Relaxed structures: ScPd2In7

One point defect at a time was put into ScPd2In7: In vacancy (4-fold site); C interstitial. The perfect cell has 30 atoms. Its lattice was held, and the atoms relaxed.

ScPd2In7 (I4/mmm), relaxed in PBEsol:
{"group": "I4/mmm", "cell": {"a": 4.523, "c": 21.169}, "sites": [["In", "2b", 0, 0, 0.5], ["In", "4d", 0, 0.5, 0.25], ["In", "8g", 0, 0.5, 0.1021], ["Pd", "4e", 0, 0, 0.1719], ["Sc", "2a", 0, 0, 0]]}

A neutral In vacancy (4-fold site) in ScPd2In7 (I4/mmm), 30-atom cell, relaxed in r2SCAN:
29
Lattice="4.5546 4.5546 0 4.5546 -9.1091 0 -2.2773 -2.2773 -10.661" pbc="T T T"
Sc 2.277 -6.832 -10.656
In 4.555 -4.555 -10.659
In -0.106 -4.526 -10.55
In 0.106 -0.029 -10.55
In 2.221 -9.113 -8.496
In 4.634 -6.957 -8.465
In 2.334 -4.55 -8.496
In 0 -2.277 -8.462
In 4.475 -2.152 -8.465
Pd 2.277 -6.832 -7.051
Pd 6.851 -6.783 -6.965
Pd 2.258 -2.326 -6.965
In 2.277 0 -5.465
In 4.571 -6.843 -5.346
In 2.275 -4.596 -5.329
In 6.834 -4.513 -5.329
In 0 -2.277 -5.343
In 4.538 -2.266 -5.346
Pd 4.555 -4.555 -3.689
Pd -0.007 -0.007 -3.664
Pd 4.561 0.007 -3.664
In 4.605 -6.821 -2.186
In 2.282 -4.561 -2.176
In 6.827 -4.548 -2.176
In 4.504 -2.288 -2.186
In 2.277 0 -2.222
In 4.555 2.277 -2.166
Sc 4.567 -9.077 -0.018
Sc 4.542 -0.032 -0.018

A neutral In vacancy (4-fold site) in ScPd2In7 (I4/mmm), 30-atom cell, relaxed in PBEsol:
29
Lattice="4.5225 4.5225 0 4.5225 -9.0451 0 -2.2613 -2.2613 -10.5846" pbc="T T T"
Sc 2.261 -6.784 -10.581
In 4.523 -4.523 -10.581
In -0.111 -4.493 -10.477
In 0.111 -0.029 -10.477
In 2.204 -9.05 -8.443
In 4.599 -6.908 -8.411
In 2.319 -4.518 -8.443
In 0 -2.261 -8.409
In 4.447 -2.137 -8.411
Pd 2.261 -6.784 -7.001
Pd 6.803 -6.742 -6.924
Pd 2.242 -2.303 -6.924
In 2.261 0 -5.426
In 4.538 -6.79 -5.306
In 2.259 -4.56 -5.293
In 6.786 -4.485 -5.293
In 0 -2.261 -5.303
In 4.507 -2.255 -5.306
Pd 4.523 -4.523 -3.653
Pd -0.005 -0.005 -3.638
Pd 4.527 0.005 -3.638
In 4.575 -6.775 -2.158
In 2.263 -4.529 -2.152
In 6.782 -4.516 -2.152
In 4.47 -2.27 -2.158
In 2.261 0 -2.195
In 4.523 2.261 -2.149
Sc 4.533 -9.011 -0.017
Sc 4.512 -0.034 -0.017

A neutral C interstitial in ScPd2In7 (I4/mmm), 30-atom cell, relaxed in r2SCAN:
{"group": "C2/m", "cell": {"a": 6.441, "b": 21.322, "c": 10.184, "beta": 108.43}, "sites": [["C", "2a", 0, 0, 0], ["In", "2d", 0, 0.5, 0.5], ["In", "4g", 0, 0.1087, 0], ["In", "4g", 0, 0.2528, 0], ["In", "4g", 0, 0.3971, 0], ["In", "4i", 0.1755, 0, 0.8268], ["In", "8j", 0.1613, 0.1031, 0.3326], ["In", "8j", 0.1647, 0.396, 0.3378], ["In", "8j", 0.1665, 0.2499, 0.3331], ["Pd", "4h", 0, 0.1738, 0.5], ["Pd", "8j", 0.1674, 0.3277, 0.8321], ["Sc", "2c", 0, 0, 0.5], ["Sc", "4i", 0.1778, 0.5, 0.8404]]}

A neutral C interstitial in ScPd2In7 (I4/mmm), 30-atom cell, relaxed in PBEsol:
{"group": "C2/m", "cell": {"a": 6.396, "b": 21.169, "c": 10.113, "beta": 108.43}, "sites": [["C", "2d", 0, 0.5, 0.5], ["In", "2a", 0, 0, 0], ["In", "4h", 0, 0.1025, 0.5], ["In", "4h", 0, 0.2473, 0.5], ["In", "4h", 0, 0.3915, 0.5], ["In", "4i", 0.1754, 0.5, 0.3268], ["In", "8j", 0.1613, 0.3974, 0.8323], ["In", "8j", 0.1644, 0.1036, 0.8378], ["In", "8j", 0.1668, 0.2501, 0.8334], ["Pd", "4g", 0, 0.3266, 0], ["Pd", "8j", 0.1669, 0.1723, 0.332], ["Sc", "2b", 0, 0.5, 0], ["Sc", "4i", 0.1765, 0, 0.3396]]}
